Relaxed surfaces of LiScU2O4Cl8 (C2)

Miller indices refer to the conventional cell with roughly a = 5.5 Å, b = 12.2 Å, c = 11.0 Å, beta = 90.7°. A slab's termination, or an adsorbate's site, needn't be the most stable one. Unless it was free, the lattice is the bulk crystal's, which may come from another functional.

A (001) slab (32 Cl, 4 Li, 16 O, 4 Sc and 8 U atoms), relaxed in r2SCAN+rVV10 with the first 34 atoms held:
64
Lattice="6.7546 0 0 2.283 10.0409 0 0 0 37.3041" pbc="T T F"
Sc 6.71 0.093 13.181
Sc 4.475 5.114 13.181
Cl 3.415 3.253 14.447
Cl 7.934 8.274 14.447
Cl 6.564 4.661 14.453
Cl 4.328 9.681 14.453
O 6.104 1.444 14.658
O 3.868 6.464 14.658
U 5.588 2.61 15.991
U 3.352 7.63 15.991
Cl 4.396 0.653 17.194
Cl 1.106 2.263 17.16
O 5.059 3.76 17.203
Cl 2.16 5.673 17.194
Cl 5.625 7.284 17.16
O 2.824 8.78 17.203
Li 2.724 1.439 18.652
Li 7.243 6.46 18.652
O 6.011 1.622 20.101
Cl 3.258 3.208 20.11
Cl 6.773 4.706 20.144
O 3.775 6.643 20.101
Cl 7.777 8.228 20.11
Cl 4.537 9.726 20.144
U 5.51 2.785 21.313
U 3.274 7.805 21.313
O 4.989 3.948 22.646
O 2.753 8.969 22.646
Cl 4.535 0.739 22.857
Cl 0.933 2.138 22.851
Cl 2.299 5.76 22.857
Cl 5.451 7.158 22.851
Sc 6.626 0.282 24.123
Sc 4.391 5.302 24.123
Li 1.6 1.451 9.026
Cl 3.438 2.914 8.972
Cl 4.697 9.378 9.033
O 6.384 1.507 9.204
Cl 7.938 8.039 9.17
Cl 6.906 4.516 9.323
O 3.843 6.349 9.261
U 5.614 2.632 10.365
U 3.339 7.595 10.384
O 4.966 3.751 11.675
O 2.881 8.857 11.681
Cl 4.639 0.563 11.864
Cl 1.028 2.026 11.935
Cl 5.54 6.961 11.936
Cl 2.348 5.609 12.006
Cl 7.879 8.393 25.347
Cl 3.332 3.467 25.392
Cl 6.528 4.812 25.358
Cl 4.257 9.874 25.377
O 5.945 1.537 25.608
O 3.863 6.654 25.644
U 5.506 2.763 26.934
U 3.279 7.847 26.929
Cl 1.024 2.5 27.997
O 5.19 4.118 28.074
O 2.7 9.024 28.082
Li 6.542 5.547 28.216
Cl 2.112 5.89 28.193
Cl 5.513 7.609 28.246
Cl 4.301 1.024 28.275

A (001) slab (32 Cl, 4 Li, 16 O, 4 Sc and 8 U atoms), relaxed in r2SCAN+rVV10:
64
Lattice="5.4958 0 0 0 12.3407 0 0 0 37.3041" pbc="T T F"
Cl 1.469 10.562 9.012
Cl 4.162 4.314 9.106
Cl 1.557 1.976 9.207
O 1.22 6.244 9.164
Cl 4.206 8.154 9.182
O 4.017 0.195 9.283
Li 4.759 2.093 9.257
U 5.414 6.27 10.332
U 2.642 12.269 10.397
O 4.13 6.239 11.676
O 1.302 12.243 11.674
Cl 4.076 1.718 11.939
Cl 1.377 4.506 11.902
Cl 1.392 7.971 11.926
Cl 4.093 10.58 11.953
Sc 2.668 6.227 13.136
Sc 5.387 12.291 13.215
Cl 1.158 1.701 14.421
Cl 3.932 4.489 14.415
Cl 3.925 7.933 14.464
Cl 1.158 10.603 14.486
O 1.187 6.211 14.645
O 3.902 12.322 14.669
U 2.633 0.008 16.012
U 5.408 6.194 15.969
Cl 3.884 1.953 17.137
O 1.364 0.012 17.221
Cl 1.207 4.284 17.155
O 4.147 6.163 17.187
Cl 1.145 8.121 17.177
Cl 3.939 10.486 17.232
Li 5.308 3.101 18.624
Li 2.523 9.271 18.681
Cl 1.19 1.95 20.127
Cl 3.891 4.316 20.072
O 0.971 6.183 20.084
Cl 1.128 10.454 20.149
O 3.684 12.334 20.117
Cl 3.947 8.123 20.167
U 2.423 0.024 21.335
U 5.198 6.178 21.292
O 3.929 6.151 22.635
O 1.148 0.041 22.66
Cl 3.906 1.762 22.84
Cl 1.177 4.433 22.818
Cl 1.177 7.872 22.883
Cl 3.898 10.659 22.889
Sc 2.444 6.121 24.089
Sc 5.162 0.057 24.168
Cl 0.943 1.801 25.378
Cl 3.738 4.41 25.351
Cl 3.755 7.888 25.365
Cl 0.958 10.676 25.402
O 3.7 0.068 25.628
O 1.033 6.072 25.63
U 5.189 6.099 26.907
U 2.417 0.099 26.972
O 3.814 6.365 28.021
Li 3.072 8.264 28.047
O 1.115 0.074 28.14
Cl 3.625 1.983 28.122
Cl 0.778 8.146 28.097
Cl 3.669 10.484 28.198
Cl 0.866 4.392 28.292

A (021) slab (16 Cl, 2 Li, 8 O, 2 Sc and 4 U atoms), relaxed in r2SCAN+rVV10 with the first 18 atoms held:
32
Lattice="5.4958 0 0 -2.5414 12.5619 0 0 0 28.0477" pbc="T T F"
Sc -0.103 1.295 11.325
Li 0 7.572 11.317
Cl 1.398 9.435 11.652
O 3.912 0.006 12.046
Cl 4.129 3.25 12.202
U 0.096 11.408 12.703
Cl 4.097 6.894 13.085
O -1.17 10.346 13.285
Cl 1.161 1.034 13.451
Cl 1.376 4.581 14.575
O 1.17 7.821 14.709
Cl 1.337 11.341 14.963
U -0.096 6.773 15.317
Cl 3.913 2.376 15.819
O 4.125 5.61 15.97
Cl -1.337 8.741 16.429
Sc 2.645 4.326 16.699
Li 2.748 10.602 16.691
Cl 1.464 3.732 7.695
Cl 4.139 1.514 9.211
O 3.927 4.785 9.36
U 2.647 3.718 9.909
Cl -1.372 11.861 10.462
O 1.382 2.555 10.611
Cl 1.374 5.764 10.95
Cl -1.371 12.399 17.119
O 1.172 3.053 17.416
Cl 1.376 6.32 17.558
U -0.11 1.909 18.12
O 4.101 0.841 18.658
Cl 3.902 4.12 18.811
Cl 1.061 1.901 20.34

A (001) slab (48 Cl, 6 Li, 24 O, 6 Sc and 12 U atoms), relaxed in r2SCAN+rVV10 with the first 34 atoms held:
96
Lattice="6.7546 0 0 2.283 10.0409 0 0 0 48.2461" pbc="T T F"
Li 2.724 1.439 18.652
Li 7.243 6.46 18.652
O 6.011 1.622 20.101
Cl 3.258 3.208 20.11
Cl 6.773 4.706 20.144
O 3.775 6.643 20.101
Cl 7.777 8.228 20.11
Cl 4.537 9.726 20.144
U 5.51 2.785 21.313
U 3.274 7.805 21.313
O 4.989 3.948 22.646
O 2.753 8.969 22.646
Cl 4.535 0.739 22.857
Cl 0.933 2.138 22.851
Cl 2.299 5.76 22.857
Cl 5.451 7.158 22.851
Sc 6.626 0.282 24.123
Sc 4.391 5.302 24.123
Cl 3.331 3.442 25.389
Cl 6.48 4.849 25.395
Cl 7.85 8.462 25.389
Cl 4.244 9.87 25.395
O 6.02 1.632 25.6
O 3.784 6.653 25.6
U 5.504 2.798 26.933
U 3.268 7.819 26.933
Cl 4.312 0.841 28.136
Cl 1.022 2.452 28.102
O 4.975 3.948 28.145
Cl 2.076 5.862 28.136
Cl 5.541 7.472 28.102
O 2.74 8.969 28.145
Li 2.64 1.628 29.594
Li 7.159 6.648 29.594
Cl 3.408 2.904 8.991
Cl 4.688 9.35 8.984
Li 1.588 1.424 9.097
O 6.369 1.539 9.203
O 3.838 6.31 9.249
Cl 7.941 8.023 9.155
Cl 6.87 4.548 9.339
U 5.595 2.65 10.373
U 3.346 7.575 10.357
O 2.905 8.853 11.644
O 4.938 3.752 11.694
Cl 4.653 0.549 11.845
Cl 1.037 2.03 11.912
Cl 5.524 6.949 11.94
Cl 2.325 5.627 12.014
Sc 6.74 0.076 13.145
Sc 4.432 5.126 13.201
Cl 6.549 4.647 14.43
Cl 7.952 8.284 14.419
Cl 4.338 9.689 14.447
Cl 3.4 3.248 14.471
O 6.106 1.438 14.619
O 3.875 6.473 14.694
U 5.597 2.593 15.967
U 3.351 7.651 16.007
Cl 1.115 2.243 17.138
Cl 4.4 0.648 17.184
O 5.079 3.741 17.186
Cl 2.156 5.687 17.196
Cl 5.622 7.308 17.18
O 2.812 8.806 17.208
O 5.936 1.835 31.047
O 3.696 6.81 31.048
Cl 7.702 8.417 31.041
Cl 3.171 3.392 31.069
Cl 6.695 4.916 31.115
Cl 4.453 9.898 31.064
U 3.195 7.984 32.249
U 5.428 2.985 32.268
O 4.91 4.142 33.61
O 2.667 9.154 33.569
Cl 4.436 0.914 33.762
Cl 0.832 2.318 33.819
Cl 2.233 5.958 33.832
Cl 5.374 7.354 33.8
Sc 6.507 0.448 35.058
Sc 4.324 5.504 35.088
Cl 1.862 0.015 36.314
Cl 6.458 5.005 36.322
Cl 7.777 8.561 36.286
Cl 3.253 3.669 36.351
O 5.837 1.714 36.541
O 3.787 6.848 36.61
U 5.425 2.938 37.879
U 3.179 8.04 37.884
Cl 0.947 2.645 38.92
O 5.124 4.292 39.024
O 2.582 9.218 39.025
Li 6.437 5.757 39.117
Cl 2.01 6.076 39.136
Cl 4.215 1.204 39.218
Cl 5.401 7.81 39.219
